Relaxed surfaces of ScNi (Cmcm)

Miller indices refer to the conventional cell with roughly a = 3.3 Å, b = 9.7 Å, c = 4.0 Å. A slab's termination, or an adsorbate's site, needn't be the most stable one. Unless it was free, the lattice is the bulk crystal's, which may come from another functional.

A (010) slab with H added as an adsorbate (HNi8Sc8), relaxed in RPBE with the first 8 atoms held:
17
Lattice="3.4123 4.1985 0 -3.4123 4.1985 0 0 0 22.388" pbc="T T F"
Sc 0 1.05 6.301
Sc 0 5.248 6.301
Ni -1.706 3.149 6.823
Ni 1.706 3.149 6.823
Ni -1.706 5.248 8.276
Ni 1.706 5.248 8.276
Sc 0 3.149 8.882
Sc 0 7.347 8.882
Sc -1.72 5.279 11.019
Sc 1.72 5.279 11.019
Ni 0 3.173 11.591
Ni 0 7.448 11.68
Ni 0 5.281 13.013
Ni 0 1.077 13.256
Sc -1.665 3.153 13.63
Sc 1.665 3.153 13.63
H 0 2.052 14.583

A (010) slab with H added as an adsorbate (HNi8Sc8), relaxed in RPBE with the first 8 atoms held:
17
Lattice="3.4123 4.1985 0 -3.4123 4.1985 0 0 0 22.388" pbc="T T F"
Sc 0 1.05 6.301
Sc 0 5.248 6.301
Ni -1.706 3.149 6.823
Ni 1.706 3.149 6.823
Ni -1.706 5.248 8.276
Ni 1.706 5.248 8.276
Sc 0 3.149 8.882
Sc 0 7.347 8.882
Sc -1.706 5.25 11.001
Sc 1.706 5.25 11.06
Ni -0.001 3.15 11.637
Ni 0.001 7.349 11.637
Ni 0.246 1.051 13.176
Ni -0.246 5.25 13.176
Sc -1.706 2.993 13.601
Sc 1.706 3.307 13.601
H -1.706 5.25 14.135

A (010) slab with H added as an adsorbate (HNi8Sc8), relaxed in RPBE with the first 8 atoms held:
17
Lattice="3.4123 4.1985 0 -3.4123 4.1985 0 0 0 22.388" pbc="T T F"
Sc 0 1.05 6.301
Sc 0 5.248 6.301
Ni -1.706 3.149 6.823
Ni 1.706 3.149 6.823
Ni -1.706 5.248 8.276
Ni 1.706 5.248 8.276
Sc 0 3.149 8.882
Sc 0 7.347 8.882
Sc -1.727 5.248 11.022
Sc 1.727 5.248 11.022
Ni 0 3.117 11.652
Ni 0 7.38 11.652
Ni 0 5.248 13.017
Ni 0 1.05 13.264
Sc -1.706 3.149 13.649
Sc 1.706 3.149 13.649
H 0 1.05 14.832
